Relaxed structures: amorphous SiO2/HfO2 with an oxide layer of 75% Zr and 25% Te

Each slab has the added oxide between SiO2 below and HfO2 above. Learned potentials melted, quenched and relaxed it. DFT then relaxed only its middle, for up to 12 steps.

A slab (Hf24O112Si24Te2Zr6), relaxed in r2SCAN:
168
Lattice="10.5 0 0 0 10.5 0 0 0 29" pbc="T T F"
O 8.124 0.929 5.004
O 7.974 6.078 5.148
O 9.106 3.44 5.204
O 7.489 8.835 5.221
O 5.513 0.102 5.317
O 0.269 1.223 5.276
Si 9.298 1.867 5.642
Si 7.098 10.354 5.665
O 2.879 0.58 5.816
O 4.642 2.486 5.909
Si 8.251 4.642 5.926
O 5.643 7.14 5.941
Si 7.268 7.373 5.901
O 6.774 4.021 6.126
O 1.047 9.253 6.08
Si 1.318 0.357 6.196
Si 4.408 0.924 6.2
O 4.247 4.987 6.163
O 2.831 7.26 6.26
Si 5.257 3.793 6.595
Si 4.265 6.544 6.583
Si 1.547 7.996 6.987
O 7.22 0.104 7.277
O 9.171 1.807 7.262
O 9.016 5.047 7.315
O 0.276 7.023 7.269
O 8.074 7.434 7.335
O 1.049 0.831 7.733
O 4.71 0.629 7.79
Si 9.333 6.546 7.889
O 5.75 8.758 8.094
O 5.366 3.629 8.207
O 4.401 6.579 8.205
Si 6.03 10.327 8.331
Si 10.263 1.562 8.414
O 2.059 8.61 8.394
O 2.837 3.448 8.767
O 0.177 3.058 8.865
Si 5.151 7.674 9.099
Si 4.321 3.566 9.463
O 9.388 6.624 9.5
O 9.769 0.652 9.666
Si 1.492 3.515 9.653
O 6.474 0.067 9.855
Si 2.565 8.764 9.899
O 6.316 7.028 9.976
O 4.151 8.52 10.052
O 1.339 5.027 10.152
O 4.529 2.152 10.278
O 2.237 10.268 10.375
O 4.358 4.724 10.602
O 1.927 7.606 10.801
O 1.614 2.437 10.864
O 9.751 8.774 10.93
Si 9.444 7.171 11.033
Si 9.679 10.38 11.099
Si 1.574 6.115 11.317
Si 1.852 0.945 11.415
Si 6.708 10.325 11.445
Si 6.517 7.221 11.572
O 8.25 0.216 11.781
O 8.072 6.861 11.83
Si 4.55 1.862 11.862
O 0.078 6.391 11.899
O 6.354 8.817 11.919
O 0.426 0.421 12.04
O 5.763 0.87 12.248
Si 4.307 5.058 12.329
O 2.723 5.601 12.323
O 5.463 6.265 12.317
O 3.155 1.156 12.382
O 4.868 3.325 12.556
O 4.346 4.98 14.102
O 7.493 4.889 14.313
Zr 5.777 3.403 14.544
Te 2.012 8.822 14.507
Te 9.063 3.826 14.6
O 10.312 5.25 14.604
O 7.425 2.231 14.938
O 0.324 8.239 14.905
O 4.652 1.895 14.996
O 2.601 7.198 15.255
O 5.62 6.986 15.795
Zr 4.025 5.815 15.985
O 2.377 9.839 16.039
Zr 0.554 6.377 16.093
O 8.608 9.965 16.088
O 5.652 4.352 16.324
Zr 7.269 6.093 16.333
Zr 7.236 0.77 16.412
Zr 3.535 1.121 16.418
O 1.967 2.258 16.376
O 8.741 4.159 16.417
O 9.038 7.046 16.436
O 2.1 5.055 16.456
O 5.493 10.344 16.583
Hf 9.08 8.786 17.676
O 0.632 7.667 17.779
O 3.949 2.602 17.947
Hf 1.777 3.53 17.888
O 7.064 7.759 17.866
O 7.225 2.404 17.96
O 0.004 2.512 18.073
O 0.149 5.084 18.066
O 4.106 5.301 18.072
O 3.752 7.958 18.084
O 3.583 0.014 18.242
O 7.264 5.164 18.237
O 0.176 10.131 18.244
O 7.435 10.224 18.307
Hf 5.483 9.119 18.367
Hf 5.548 3.845 18.495
Hf 8.993 3.8 18.496
Hf 1.996 9.118 18.506
O 9.085 7.626 19.496
O 1.98 2.366 19.629
Hf 0.344 6.425 19.649
Hf 0.143 1.125 19.67
Hf 3.76 6.519 19.678
Hf 7.301 6.62 19.721
Hf 7.312 1.154 19.757
Hf 3.735 1.362 19.759
O 5.528 2.407 19.944
O 1.988 7.699 19.942
O 5.544 7.664 19.902
O 8.915 2.427 19.968
O 2.051 5.168 20.024
O 9.039 5.139 20.133
O 5.473 10.354 20.052
O 5.525 5.108 20.153
O 1.969 10.383 20.162
O 9.008 10.453 20.253
O 0.26 1.028 21.81
O 3.759 1.035 21.806
O 7.26 1.035 21.808
O 0.263 6.278 21.813
O 3.76 6.286 21.811
O 7.259 6.287 21.814
O 0.262 3.752 22.004
O 3.761 3.76 22.007
O 7.264 3.761 22.001
O 0.26 9.002 21.995
O 3.761 9.008 22.008
O 7.259 9.009 22.007
Hf 2.01 4.873 22.296
Hf 5.512 4.877 22.292
Hf 9.014 4.875 22.295
Hf 2.009 10.122 22.288
Hf 5.51 10.125 22.294
Hf 9.011 10.124 22.289
Hf 0.26 2.284 23.395
Hf 3.759 2.287 23.392
Hf 7.261 2.291 23.391
Hf 0.26 7.539 23.393
Hf 3.76 7.537 23.397
Hf 7.26 7.54 23.398
O 2.009 0.992 23.76
O 5.507 0.997 23.763
O 9.009 0.994 23.762
O 2.008 3.434 23.824
O 5.513 3.437 23.816
O 9.011 3.436 23.821
O 2.013 6.245 23.767
O 5.508 6.246 23.766
O 9.011 6.246 23.766
O 2.005 8.687 23.819
O 5.511 8.688 23.825
O 9.014 8.689 23.817

A slab (Hf24O112Si24Te2Zr6), relaxed in r2SCAN:
168
Lattice="10.5 0 0 0 10.5 0 0 0 29" pbc="T T F"
O 7.371 4.934 5.102
O 4.651 5.591 5.074
O 1.428 1.684 5.349
O 9.384 2.866 5.344
O 2.756 3.813 5.31
O 6.246 7.569 5.289
O 9.777 0.232 5.614
Si 6.162 5.963 5.591
O 4.251 1.66 5.776
Si 10.389 1.69 5.918
Si 8.045 3.649 5.93
Si 3.29 5.213 5.893
O 2.093 6.323 5.905
O 6.211 10.37 5.915
Si 2.782 2.344 5.998
O 6.855 2.518 5.954
O 8.3 8.687 6.062
Si 6.706 8.83 6.235
O 0.492 8.458 6.252
Si 5.757 1.38 6.389
Si 9.676 9.382 6.497
Si 1.117 7.121 6.944
O 6.214 5.723 7.197
O 8.59 4.231 7.37
O 3.717 4.89 7.423
O 10.267 6.33 7.43
O 10.495 1.789 7.549
O 2.528 2.356 7.617
O 6.161 8.542 7.732
O 5.701 1.542 8.002
O 9.468 9.701 8.068
O 0.676 4.146 8.234
Si 9.78 4.975 8.196
Si 5.046 5.304 8.228
O 2.06 7.514 8.215
Si 1.121 2.605 8.391
O 1.409 10.173 8.812
O 5.335 3.941 9.072
O 5.058 6.595 9.216
Si 6.156 7.816 9.155
Si 5.239 2.335 9.344
Si 1.917 8.688 9.374
Si 10.367 9.878 9.375
O 7.67 7.397 9.612
O 9.298 4.92 9.744
O 3.815 1.674 9.778
O 1.246 2.249 9.936
O 0.434 8.486 10.112
O 5.717 8.919 10.232
O 9.473 0.234 10.412
O 3.15 8.927 10.358
O 6.151 2.055 10.653
Si 2.618 2.048 10.786
Si 8.024 7.379 11.207
Si 9.636 5.052 11.327
Si 4.5 9.129 11.269
O 3.093 3.443 11.467
O 9.436 6.661 11.557
O 8.229 8.844 11.841
Si 8.791 10.356 11.847
O 4.889 0.059 11.946
O 2.203 0.954 11.903
O 0.557 4.585 11.868
O 6.81 6.59 11.916
Si 6.009 1.25 12.058
O 7.534 0.741 12.301
O 8.502 4.416 12.298
O 4.42 7.992 12.396
O 2.133 6.59 12.588
Hf 2.302 4.457 12.881
O 9.967 10.463 12.946
O 5.571 2.161 13.338
Zr 5.462 6.606 13.315
Te 0.829 7.436 13.543
Zr 1.165 0.766 13.57
O 4.173 4.98 13.722
O 1.672 2.838 13.925
Si 8.253 4.52 13.901
O 1.839 9.07 14.048
O 6.695 4.96 14.227
O 6.38 8.114 14.326
O 8.464 2.998 14.378
Zr 5.37 3.407 14.846
O 9.153 5.584 14.752
O 1.259 6.397 15.066
Te 7.932 8.653 15.183
O 0.046 1.263 15.319
O 7.702 0.005 15.425
O 2.385 0.52 15.372
Si 2.098 9.423 15.71
Zr 8.708 1.74 15.841
O 3.686 3.134 15.81
Hf 1.844 2.443 16.016
O 0.145 3.651 16.345
O 3.43 8.797 16.322
O 6.764 2.849 16.388
Zr 10.368 5.703 16.43
O 0.722 8.929 16.394
O 7.209 8.1 16.785
O 9.685 7.092 17.737
O 9.007 2.077 17.925
O 1.712 2.312 18.023
O 1.231 5.175 17.998
O 8.905 4.715 18.083
O 5.704 4.851 18.07
Hf 7.184 3.595 18.239
O 5.422 10.253 18.208
Hf 3.682 9.037 18.297
O 8.87 9.775 18.341
O 1.948 10.21 18.264
Hf 0.102 3.424 18.51
Zr 0.319 8.76 18.49
Hf 6.942 8.862 18.602
O 2.249 7.684 18.741
O 5.108 7.708 18.824
O 6.986 2.053 19.518
Hf 8.921 0.792 19.697
Hf 1.968 1.057 19.744
Hf 5.536 5.943 19.68
Hf 1.815 6.04 19.727
Hf 9.024 6.13 19.673
O 7.391 7.266 19.706
Hf 5.289 0.975 19.84
O 3.707 2.08 19.783
O 0.091 2.039 19.992
O 0.118 7.319 20.046
O 0.136 4.713 20.206
O 7.252 4.752 20.182
O 3.659 5.257 20.15
O 3.67 10.02 20.216
O 0.158 10.06 20.174
O 7.155 10.101 20.254
O 1.921 0.719 21.869
O 5.415 0.717 21.863
O 8.924 0.72 21.861
O 1.921 5.967 21.865
O 5.418 5.968 21.865
O 8.922 5.971 21.863
O 1.919 3.445 22.059
O 5.416 3.446 22.054
O 8.918 3.448 22.056
O 1.921 8.694 22.057
O 5.417 8.696 22.061
O 8.921 8.7 22.057
Hf 0.168 4.565 22.349
Hf 7.168 4.565 22.348
Hf 0.172 9.816 22.35
Hf 7.169 9.813 22.348
Hf 3.667 4.566 22.35
Hf 3.669 9.815 22.354
Hf 5.417 1.98 23.444
Hf 8.918 1.979 23.444
Hf 1.919 7.23 23.448
Hf 5.419 7.229 23.449
Hf 8.92 7.232 23.445
Hf 1.918 1.981 23.451
O 0.169 0.691 23.82
O 3.67 0.691 23.823
O 7.17 0.69 23.814
O 0.169 5.942 23.817
O 3.668 5.94 23.82
O 7.17 5.941 23.817
O 0.166 3.131 23.874
O 3.669 3.132 23.876
O 7.166 3.13 23.87
O 0.169 8.383 23.875
O 3.667 8.382 23.881
O 7.169 8.381 23.874

A slab (Hf24O112Si24Te2Zr6), relaxed in r2SCAN:
168
Lattice="10.5 0 0 0 10.5 0 0 0 30" pbc="T T F"
O 0.847 8.879 5.344
O 0.932 1.259 5.56
O 0.265 6.257 5.671
O 2.784 7.264 5.686
Si 1.23 7.497 6.114
Si 0.783 10.255 6.195
O 1.045 3.868 6.265
O 8.918 4.305 6.333
O 5.348 8.243 6.296
O 4.71 5.647 6.424
Si 4.135 7.156 6.543
Si 10.377 4.962 6.578
Si 1.398 2.364 6.689
O 9.794 10.191 6.791
O 8.168 1.87 6.915
O 2.973 2.084 6.99
O 4.761 0.127 7.08
O 6.418 3.913 7.111
O 2.071 10.156 7.213
Si 7.937 3.423 7.288
O 7.31 9.97 7.296
Si 5.804 9.42 7.364
Si 8.584 0.428 7.538
Si 3.33 0.616 7.62
Si 5.347 4.935 7.74
O 1.03 7.616 7.744
O 0.608 2.029 8.07
O 10.328 5.417 8.14
O 3.703 7.353 8.102
O 4.253 4.157 8.649
O 5.888 6.121 8.762
O 8.192 3.64 8.861
Si 0.256 6.779 8.909
O 5.713 8.797 8.868
O 9.165 0.664 9.06
O 3.46 0.611 9.227
Si 4.938 7.411 9.159
O 9.482 7.675 9.407
Si 10.396 1.653 9.485
O 2.577 2.785 10.184
Si 4.027 3.542 10.177
O 1.247 6.546 10.169
Si 8.759 4.012 10.308
O 0.966 0.78 10.377
Si 2.526 1.182 10.399
O 10.059 2.998 10.355
O 5.127 2.404 10.704
O 8.891 5.606 10.667
O 4.484 7.239 10.672
Si 8.926 7.247 10.883
O 6.173 0.02 11.287
O 7.558 8.042 11.299
O 7.704 3.506 11.403
O 3.862 4.539 11.428
O 3.415 0.689 11.671
Si 5.045 1.119 11.713
Si 1.196 7.034 11.733
O 10.154 7.59 11.939
O 2.452 8.076 12.024
Si 4.045 7.614 12.18
Si 6.709 9.205 12.151
O 1.382 5.78 12.733
O 5.235 8.63 12.669
Si 7.938 3.511 12.995
Zr 3.123 4.737 13.246
O 9.184 4.564 13.279
O 4.028 6.454 13.302
O 5.12 1.275 13.363
O 8.338 2.036 13.425
O 7.651 9.671 13.357
O 6.607 4.079 13.659
Te 3.728 0.2 14.32
Zr 8.668 0.467 14.549
O 1.101 3.947 14.545
O 4.221 3.717 14.562
Te 10.238 5.289 14.66
O 0.12 10.432 14.719
O 2.601 1.557 14.904
Si 5.767 3.914 15.039
O 2.264 9.15 15.74
O 5.74 5.354 15.76
O 9.504 2.088 15.917
O 4.652 10.474 15.941
Zr 1 2.314 15.972
O 6.597 2.897 16.015
Si 0.77 9.688 16.015
O 9.203 4.693 16.097
O 7.94 10.373 16.266
O 10.34 8.492 16.546
O 7.507 7.384 17.011
O 4.418 7.481 17.116
O 0.947 0.412 17.172
Hf 8.267 3.173 17.161
Zr 3.687 9.179 17.246
O 1.339 3.632 17.291
Hf 5.98 6.256 17.401
Zr 8.53 8.924 17.416
O 7.234 4.72 18.124
O 9.65 2.811 18.784
O 2.151 9.029 18.836
O 7.258 2.153 18.898
O 4.912 5.465 19.044
O 7.423 9.601 18.996
O 4.666 9.724 18.954
O 2.119 5.858 19.053
O 9.987 9.096 19.133
Zr 0.931 4.077 19.232
O 10.06 5.817 19.16
O 1.755 2.088 19.333
O 4.721 2.194 19.256
Hf 0.972 0.272 19.366
Hf 5.993 3.809 19.514
Hf 0.896 7.406 19.524
Hf 6.117 0.551 19.565
O 7.697 7.39 20.495
Hf 8.777 2.311 20.588
Hf 3.57 5.78 20.603
Hf 3.308 2.173 20.703
O 2.399 4.02 20.738
Hf 8.763 5.764 20.701
Hf 3.635 9.104 20.676
Hf 8.587 9.182 20.679
O 2.355 0.243 20.834
O 7.574 4.043 20.767
O 10.116 0.589 20.879
O 2.307 7.509 20.934
O 7.567 0.573 20.999
O 10.145 3.917 21.097
O 4.809 7.482 21.109
O 4.871 0.423 21.178
O 4.847 3.997 21.175
O 10.15 7.484 21.163
O 3.724 2.236 22.774
O 8.971 2.235 22.77
O 3.719 5.728 22.776
O 8.968 5.728 22.777
O 3.722 9.227 22.777
O 8.971 9.225 22.775
O 0.997 2.231 22.97
O 6.248 2.23 22.966
O 0.994 5.73 22.979
O 6.245 5.729 22.973
O 0.997 9.227 22.973
O 6.247 9.228 22.97
Hf 5.135 0.48 23.259
Hf 10.385 0.479 23.257
Hf 5.131 3.979 23.258
Hf 10.381 3.979 23.263
Hf 5.131 7.477 23.26
Hf 10.382 7.479 23.266
Hf 2.469 2.23 24.358
Hf 7.719 2.23 24.354
Hf 2.468 5.728 24.362
Hf 7.717 5.728 24.361
Hf 2.467 9.228 24.361
Hf 7.717 9.227 24.358
O 3.762 0.481 24.729
O 9.01 0.482 24.724
O 3.76 3.979 24.732
O 9.01 3.978 24.734
O 3.759 7.478 24.731
O 9.009 7.479 24.736
O 1.322 0.48 24.784
O 6.571 0.481 24.783
O 1.319 3.978 24.79
O 6.569 3.978 24.783
O 1.319 7.481 24.793
O 6.569 7.48 24.786
